Relaxed structures: R-3m NaErS2(0001) on R-3m KErS2(0001)

2 cells of NaErS2(0001) on 2 of KErS2(0001), with [11-20] along [11-20]; the film is strained by +1.7% and +1.7% in the plane and −1.3% along its normal. The learned potential PET-MAD placed the film on the substrate, for up to three pairs of terminations. DFT then relaxed up to 6 Å on each side of the interface, with the rest of the substrate held and the rest of the film rigid, and the same atoms of each slab alone.

The interface (12 Er, 6 K, 6 Na and 24 S atoms), relaxed in r2SCAN+rVV10:
48
Lattice="-1.9898 3.4464 0 -5.9693 -3.4464 0 0 0 56" pbc="T T F"
K -4.003 -0.015 7.602
S -5.969 -1.147 9.493
S -1.993 -1.15 9.461
Er -3.999 -2.308 10.996
Er -1.976 1.154 10.957
S -3.967 0.009 12.484
S -0.014 -0.007 12.486
K -5.969 -1.149 14.622
K -1.99 -1.149 14.622
S -3.979 -2.298 16.787
S -1.99 1.149 16.787
Er -3.979 0 18.255
Er 0 0 18.255
S -5.969 -1.149 19.724
S -1.99 -1.149 19.724
K -3.979 -2.298 21.888
K -1.99 1.149 21.888
S -2.008 3.435 24.048
S -3.97 0.004 24.072
Er -5.979 -1.155 25.514
Er -3.979 2.297 25.549
S -6.006 1.126 26.975
S -1.962 1.164 27.032
K -3.997 -0.012 29.002
Na -0.022 -0.009 29.006
S -6.032 -1.187 30.973
S -3.977 2.297 31.03
Er -6.004 1.126 32.455
Er -2.015 1.132 32.492
S -4.023 -0.027 33.932
S -2.006 3.435 33.956
Na -6 -1.169 35.72
Na -4.01 2.278 35.72
S -6 1.127 37.481
S -2.02 1.128 37.481
Er -4.009 -0.02 38.95
Er -2.019 3.427 38.95
S -5.999 -1.169 40.418
S -4.009 2.278 40.418
Na -6 1.129 42.179
Na -2.02 1.129 42.179
S -3.987 -0.007 43.952
S -2.044 3.413 43.953
Er -5.98 -1.158 45.417
Er -4.032 2.264 45.49
S -6.013 1.123 46.931
S -2.001 1.141 46.991
Na -1.992 3.443 48.332

The strained slab of R-3m NaErS2(0001) alone (6 Er, 6 Na and 12 S atoms), relaxed in r2SCAN+rVV10:
24
Lattice="-1.9898 3.4464 0 -5.9693 -3.4464 0 0 0 32" pbc="T T F"
Na -2.055 3.401 6.678
S -6.018 -1.184 8.016
S -4.006 2.275 8.075
Er -5.98 1.135 9.49
Er -2.048 1.107 9.548
S -4.037 -0.04 10.988
S -2.004 3.431 10.99
Na -6.005 -1.175 12.769
Na -4.015 2.271 12.769
S -6.005 1.121 14.531
S -2.026 1.121 14.531
Er -4.014 -0.026 15.999
Er -2.025 3.42 15.999
S -6.005 -1.175 17.467
S -4.015 2.271 17.467
Na -6.005 1.123 19.228
Na -2.026 1.123 19.228
S -3.993 -0.013 21.001
S -2.05 3.406 21.002
Er -5.985 -1.164 22.467
Er -4.037 2.257 22.539
S -6.018 1.117 23.98
S -2.006 1.135 24.041
Na -1.997 3.436 25.381
